Relaxed surfaces of Ti5TaCo4 (P4/mmm)

Miller indices refer to the conventional cell with roughly a = 3.0 Å, c = 15.8 Å. A slab's termination, or an adsorbate's site, needn't be the most stable one. Unless it was free, the lattice is the bulk crystal's, which may come from another functional.

A (105) slab (20 Co, 5 Ta and 25 Ti atoms, net moment 6.1 μB), relaxed in r2SCAN:
50
Lattice="2.986 0 0 0 21.8226 0 0 0 24.1213" pbc="T T F"
Ti 0 4.055 7.257
Ti 0 0.149 7.679
Ta 1.493 6.888 7.698
Co 1.493 2.217 7.843
Ti 0 9.452 7.787
Ti 0 13.646 7.781
Ti 0 17.861 7.773
Co 1.493 11.541 8.06
Co 1.493 15.755 8.059
Co 1.493 19.924 8.056
Ta 1.493 4.853 9.565
Ti 0 2.381 9.739
Co 1.493 0.267 9.869
Co 1.493 9.4 9.888
Ti 0 11.538 9.94
Co 1.493 13.648 9.931
Ti 0 15.761 9.931
Co 1.493 17.866 9.933
Ti 0 19.992 9.937
Ti 0 7.319 9.992
Ti 0 0.344 12.068
Ta 1.493 2.74 12.061
Ti 0 5.135 12.054
Co 1.493 7.301 12.071
Ti 0 9.424 12.07
Co 1.493 11.537 12.064
Ti 0 13.651 12.061
Co 1.493 15.765 12.058
Ti 0 17.878 12.051
Co 1.493 20.001 12.051
Ti 0 19.983 14.129
Ti 0 7.31 14.184
Co 1.493 9.436 14.189
Ti 0 11.541 14.19
Co 1.493 13.654 14.19
Ti 0 15.764 14.181
Co 1.493 17.902 14.233
Co 1.493 5.212 14.252
Ti 0 3.099 14.382
Ta 1.493 0.626 14.556
Co 1.493 7.378 16.066
Co 1.493 11.547 16.062
Co 1.493 15.761 16.061
Co 1.493 3.262 16.278
Ti 0 9.441 16.348
Ti 0 13.656 16.341
Ti 0 17.85 16.334
Ti 0 5.33 16.442
Ta 1.493 20.414 16.423
Ti 0 1.424 16.865

A (110) slab (20 Co, 5 Ta and 25 Ti atoms, net moment 8.9 μB), relaxed in r2SCAN:
50
Lattice="4.2229 0 0 0 15.916 0 0 0 23.3457" pbc="T T F"
Ti 2.111 0 7.381
Ti 2.111 2.965 7.382
Ti 2.111 12.951 7.382
Ti 2.111 5.915 7.468
Ti 2.111 10.001 7.468
Co 0 1.496 7.665
Co 0 4.506 7.66
Ta 0 7.958 7.698
Co 0 11.41 7.66
Co 0 14.42 7.665
Ti 0 0 9.542
Co 2.111 1.492 9.535
Ti 0 2.971 9.542
Co 2.111 4.464 9.532
Co 2.111 11.452 9.532
Ti 0 12.945 9.542
Co 2.111 14.424 9.535
Ti 0 5.955 9.582
Ta 2.111 7.958 9.554
Ti 0 9.961 9.582
Ti 2.111 0 11.673
Co 0 1.485 11.673
Ti 2.111 2.981 11.673
Co 0 4.461 11.673
Ti 2.111 5.998 11.673
Ta 0 7.958 11.673
Ti 2.111 9.918 11.673
Co 0 11.455 11.673
Ti 2.111 12.935 11.673
Co 0 14.431 11.673
Ti 0 0 13.804
Co 2.111 1.492 13.811
Ti 0 2.971 13.804
Co 2.111 4.464 13.813
Ti 0 5.955 13.764
Ta 2.111 7.958 13.791
Ti 0 9.961 13.764
Co 2.111 11.452 13.813
Ti 0 12.945 13.804
Co 2.111 14.424 13.811
Ta 0 7.958 15.648
Co 0 1.496 15.681
Co 0 4.506 15.686
Co 0 11.41 15.686
Co 0 14.42 15.681
Ti 2.111 5.915 15.878
Ti 2.111 10.001 15.878
Ti 2.111 0 15.965
Ti 2.111 2.965 15.963
Ti 2.111 12.951 15.963

A (001) slab (4 Co, 1 Ta and 5 Ti atoms, net moment 4.8 μB), relaxed in r2SCAN with the first 4 atoms held:
10
Lattice="2.986 0 0 0 2.986 0 0 0 28.8516" pbc="T T F"
Ti 0 0 12.418
Co 1.493 1.493 13.917
Ti 0 0 15.408
Co 1.493 1.493 16.899
Ta 1.493 1.493 7.546
Ti 0 0 9.417
Co 1.493 1.493 10.904
Ti 0 0 18.396
Co 1.493 1.493 19.844
Ti 0 0 21.362

A (111) slab (20 Co, 5 Ta and 25 Ti atoms, net moment 9.5 μB), relaxed in r2SCAN with the first 19 atoms held:
50
Lattice="4.2229 0 0 2.1114 16.0554 0 0 0 25.1684" pbc="T T F"
Ti 4.223 5.386 10.725
Ta 2.111 7.334 10.983
Ti 4.223 9.281 11.241
Co 2.111 10.773 11.439
Ti 4.223 12.258 11.636
Co 2.111 13.745 11.833
Ti 4.223 15.222 12.029
Co 4.223 0.645 12.225
Ti 2.111 2.131 12.423
Co 4.223 3.617 12.62
Ti 2.111 5.109 12.818
Ta 4.223 7.056 13.076
Ti 2.111 9.003 13.334
Co 4.223 10.495 13.532
Ti 2.111 11.98 13.729
Co 4.223 13.467 13.927
Ti 2.111 14.945 14.123
Co 2.111 0.367 14.319
Ti 4.223 1.854 14.516
Ti 4.223 12.859 7.575
Ti 4.223 15.792 7.79
Co 2.111 14.263 7.897
Ti 2.111 2.676 8.174
Co 4.223 1.177 8.269
Co 4.223 4.168 8.64
Ti 2.111 5.597 8.631
Ta 4.223 7.597 9.11
Ti 2.111 9.647 9.158
Co 4.223 11.076 9.458
Ti 2.111 12.506 9.512
Co 4.223 14.022 9.721
Ti 2.111 15.502 9.933
Co 2.111 0.932 10.113
Ti 4.223 2.408 10.315
Co 2.111 3.894 10.492
Co 2.111 3.317 14.734
Ti 4.223 4.792 14.889
Ta 2.111 6.759 15.138
Ti 4.223 8.783 15.384
Co 2.111 10.236 15.618
Co 2.111 13.22 15.788
Ti 4.223 11.734 15.883
Co 4.223 0.132 16.183
Ti 4.223 14.667 16.258
Co 4.223 3.107 16.598
Ti 2.111 1.543 16.657
Ti 2.111 4.479 16.979
Ta 4.223 6.514 17.006
Ti 2.111 8.385 17.418
Co 4.223 9.6 17.507
